Trigonal LuSnSbO6 from first principles

LuSnSbO6 was modelled from LaHfSbO6 (P312; itself a constructed crystal) by replacing La by Lu, then replacing Hf by Sn.

Method
Structure relaxed by r2SCAN in our DFT code. Also run on that structure: the hybrid HSE06 (VASP). Relaxed separately: PBEsol (our DFT code) and the machine-learned potential SevenNet-0.

Computing times, on virtual CPUs of a shared AMD EPYC server
Method | k-points | One run
r2SCAN (our DFT code) | 6×6×6 | 54 s on 1 CPU
PBEsol (our DFT code) | 6×6×6 | 26 s on 1 CPU
r2SCAN+D3(BJ) (our DFT code) | 6×6×6 | 25 s on 1 CPU
HISS (our DFT code) | 3×3×3 | 40 s on 1 CPU
HSE06 (VASP) | 3×3×3 | not given
HSE06+BSE (VASP) | 5×5×5 | not given
SevenNet-0 | n/a | under 1 s on 1 CPU
One run is the wall time to compute the 9-atom cell from scratch, at fixed geometry with those k-points, plus any analysis of its bands, orbitals and charges, which differs between methods. The time of a method with +BSE in its name includes its semilocal bands and screening, but not the run whose gap it borrows.

Spin-orbit coupling is left out of the properties listed below, though the crystal holds Sb.

Structure
data_LuSnSbO6
_symmetry_space_group_name_H-M 'P312'
_symmetry_Int_Tables_number 149
_cell_length_a 5.273
_cell_length_b 5.273
_cell_length_c 4.75
_cell_angle_alpha 90
_cell_angle_beta 90
_cell_angle_gamma 120
loop_
_atom_site_label
_atom_site_fract_x
_atom_site_fract_y
_atom_site_fract_z
O1 0.3575 0.0105 0.2706
Sb1 0.6667 0.3333 0.5
Lu1 0 0 0
Sn1 0.3333 0.6667 0.5

Lu has 6 O at 2.26 Å; Sn has 6 O at 2.06 Å; Sb has 6 O at 1.99 Å.

Properties
Band gap (eV): r2SCAN gives 3.60, HSE06 gives 4.72, PBEsol gives 2.77
Formation energy (eV/atom): r2SCAN gives −2.329, PBEsol gives −2.167, SevenNet-0 gives −2.188
Volume per atom (Å³): r2SCAN gives 12.71, PBEsol gives 12.72, SevenNet-0 gives 12.99
Mean static permittivity: r2SCAN gives 11.8, PBEsol gives 12.9
Bulk modulus (GPa): PBEsol gives 156, SevenNet-0 gives 136
Harmonic-mean electron mass (m_e): r2SCAN gives 0.343, PBEsol gives 0.319
Long-wavelength refractive index: r2SCAN gives 1.94, PBEsol gives 2.04

In r2SCAN the gap is indirect; the valence edge is mainly O p. Excitons were added by the Bethe-Salpeter equation (HSE06+BSE, in VASP), on r2SCAN bands moved rigidly to the gap of HSE06. The equation's k-mesh and limited bands can put its refractive index 5% off, or 10% near the absorption edge. HSE06's gap is often 1 to 3 eV too narrow in a wide-gap crystal, and about 1 eV in a thin film, which puts the excitons too low by as much, and an index up to 15% too high. In HSE06+BSE, the mean refractive index at 589 nm is 2.01.

Stability
At 0 K, r2SCAN finds no imaginary vibration at the zone centre.